Relaxed structures: TaRh

The outermost plane of Rh on both faces of a (001) film of TaRh was replaced by Co, Cu or Ir. The film has 10 atoms in its cell. They relaxed, at the in-plane lattice that an earlier step gave it.

A (001) film of TaRh, about 11 Å thick ({0001} on the underlying hexagonal axes), relaxed in PBEsol:
10
Lattice="4.8156 0 0 0 2.8248 0 0 0 22.1197" pbc="T T F"
Ta 2.524 0 6.532
Rh 0.148 1.412 6.633
Rh 2.245 1.412 8.73
Ta 4.685 0 8.846
Ta 3.016 0 11.06
Rh 0.608 1.412 11.06
Ta 1.347 0 13.274
Rh 3.787 1.412 13.389
Rh 1.068 1.412 15.486
Ta 3.508 0 15.587

A (001) film of TaRh, about 11 Å thick ({0001} on the underlying hexagonal axes), relaxed in r2SCAN (doubtful: this method may have relaxed the cell to another structure than the given one):
10
Lattice="4.8156 0 0 0 2.8248 0 0 0 22.1197" pbc="T T F"
Ta 2.156 0 6.436
Rh 4.558 1.412 6.63
Rh 2.207 1.412 8.661
Ta 4.633 0 8.851
Ta 3.016 0 11.06
Rh 0.608 1.412 11.06
Ta 1.399 0 13.269
Rh 3.824 1.412 13.459
Rh 1.474 1.412 15.49
Ta 3.876 0 15.684

A (001) film of TaRh, about 11 Å thick ({0001} on the underlying hexagonal axes), with Co for the outermost Rh, relaxed in PBEsol:
10
Lattice="4.8156 0 0 0 2.8248 0 0 0 22.0549" pbc="T T F"
Ta 2.506 0 6.563
Co 0.114 1.412 6.745
Ta 4.751 0 8.742
Rh 2.273 1.412 8.753
Ta 3.016 0 11.027
Rh 0.608 1.412 11.027
Ta 1.281 0 13.313
Rh 3.759 1.412 13.302
Co 1.103 1.412 15.31
Ta 3.526 0 15.492

A (001) film of TaRh, about 11 Å thick ({0001} on the underlying hexagonal axes), with Co for the outermost Rh, relaxed in r2SCAN (doubtful: this method may have relaxed the cell to another structure than the given one):
10
Lattice="4.8156 0 0 0 2.8248 0 0 0 22.0549" pbc="T T F"
Ta 2.25 0 6.492
Co 4.644 1.412 6.736
Rh 2.236 1.412 8.696
Ta 4.682 0 8.756
Ta 3.016 0 11.027
Rh 0.608 1.412 11.027
Ta 1.35 0 13.299
Rh 3.796 1.412 13.359
Co 1.388 1.412 15.319
Ta 3.782 0 15.563

A (001) film of TaRh, about 11 Å thick ({0001} on the underlying hexagonal axes), with Cu for the outermost Rh, relaxed in PBEsol:
10
Lattice="4.8156 0 0 0 2.8248 0 0 0 22.0549" pbc="T T F"
Cu 0.575 1.412 6.525
Ta 2.966 0 6.642
Ta 4.769 0 8.767
Rh 2.299 1.412 8.777
Ta 3.016 0 11.027
Rh 0.608 1.412 11.027
Ta 1.263 0 13.287
Rh 3.733 1.412 13.278
Ta 3.066 0 15.413
Cu 0.642 1.412 15.53

A (001) film of TaRh, about 11 Å thick ({0001} on the underlying hexagonal axes), with Cu for the outermost Rh, relaxed in r2SCAN:
10
Lattice="4.8156 0 0 0 2.8248 0 0 0 22.0549" pbc="T T F"
Cu 0.585 1.412 6.472
Ta 2.973 0 6.603
Ta 4.789 0 8.741
Rh 2.315 1.412 8.757
Ta 3.016 0 11.027
Rh 0.608 1.412 11.027
Ta 1.243 0 13.314
Rh 3.717 1.412 13.298
Ta 3.059 0 15.451
Cu 0.632 1.412 15.583

A (001) film of TaRh, about 11 Å thick ({0001} on the underlying hexagonal axes), with Ir for the outermost Rh, relaxed in PBEsol:
10
Lattice="4.8156 0 0 0 2.8248 0 0 0 22.0549" pbc="T T F"
Ta 2.164 0 6.422
Ir 4.565 1.412 6.612
Rh 2.213 1.412 8.658
Ta 4.645 0 8.827
Ta 3.016 0 11.027
Rh 0.608 1.412 11.027
Ta 1.386 0 13.228
Rh 3.819 1.412 13.397
Ir 1.467 1.412 15.443
Ta 3.868 0 15.633

A (001) film of TaRh, about 11 Å thick ({0001} on the underlying hexagonal axes), with Ir for the outermost Rh, relaxed in r2SCAN:
10
Lattice="4.8156 0 0 0 2.8248 0 0 0 22.0549" pbc="T T F"
Ta 2.196 0 6.376
Ir 4.601 1.412 6.589
Rh 2.209 1.412 8.622
Ta 4.643 0 8.818
Ta 3.016 0 11.027
Rh 0.608 1.412 11.027
Ta 1.389 0 13.237
Rh 3.823 1.412 13.433
Ir 1.431 1.412 15.465
Ta 3.836 0 15.679
